Relaxed crystal structures

Hg2CdZnS4 (P-42m), relaxed in r2SCAN+rVV10:
{"group": "P-42m", "cell": {"a": 5.75, "c": 5.74}, "sites": [["Zn", "1a", 0, 0, 0], ["Cd", "1d", 0.5, 0.5, 0], ["Hg", "2f", 0.5, 0, 0.5], ["S", "4n", 0.2361, 0.2361, 0.2327]]}

Hg2CdZnSe4 (P-42m), relaxed in r2SCAN+rVV10:
{"group": "P-42m", "cell": {"a": 6.008, "c": 5.994}, "sites": [["Zn", "1a", 0, 0, 0], ["Cd", "1d", 0.5, 0.5, 0], ["Hg", "2f", 0.5, 0, 0.5], ["Se", "4n", 0.2373, 0.2373, 0.2343]]}

Hg2CdZnSe4 (P-42m), relaxed in r2SCAN:
{"group": "P-42m", "cell": {"a": 6.041, "c": 6.031}, "sites": [["Zn", "1a", 0, 0, 0], ["Cd", "1d", 0.5, 0.5, 0], ["Hg", "2f", 0.5, 0, 0.5], ["Se", "4n", 0.2374, 0.2374, 0.2343]]}

Hg2CdZnS4 (Pmn21), relaxed in r2SCAN+rVV10:
{"group": "Pmn2_1", "cell": {"a": 8.112, "b": 7.024, "c": 6.659}, "sites": [["Hg", "4b", 0.2516, 0.329, 0], ["Cd", "2a", 0, 0.8399, -0.0058], ["Zn", "2a", 0, 0.1709, 0.4941], ["S", "2a", 0, 0.8597, 0.3746], ["S", "2a", 0, 0.1703, 0.8435], ["S", "4b", 0.237, 0.325, 0.3821]]}

Hg2CdZnTe4 (P-42m), relaxed in r2SCAN+rVV10:
{"group": "P-42m", "cell": {"a": 6.418, "c": 6.391}, "sites": [["Zn", "1a", 0, 0, 0], ["Cd", "1d", 0.5, 0.5, 0], ["Hg", "2f", 0.5, 0, 0.5], ["Te", "4n", 0.2392, 0.2392, 0.238]]}

Hg3Cd3Zn2S8 (R3m), relaxed in r2SCAN+rVV10:
{"group": "R3m", "cell": {"a": 8.125, "c": 19.869}, "sites": [["Zn", "3a", 0, 0, 0], ["Zn", "3a", 0, 0, 0.4979], ["Hg", "9b", 0.4997, 0.5003, -0.0011], ["Cd", "9b", 0.5001, 0.4999, 0.4986], ["S", "3a", 0, 0, 0.1178], ["S", "3a", 0, 0, 0.6157], ["S", "9b", 0.4909, 0.5091, 0.127], ["S", "9b", 0.4893, 0.5107, 0.6258]]}
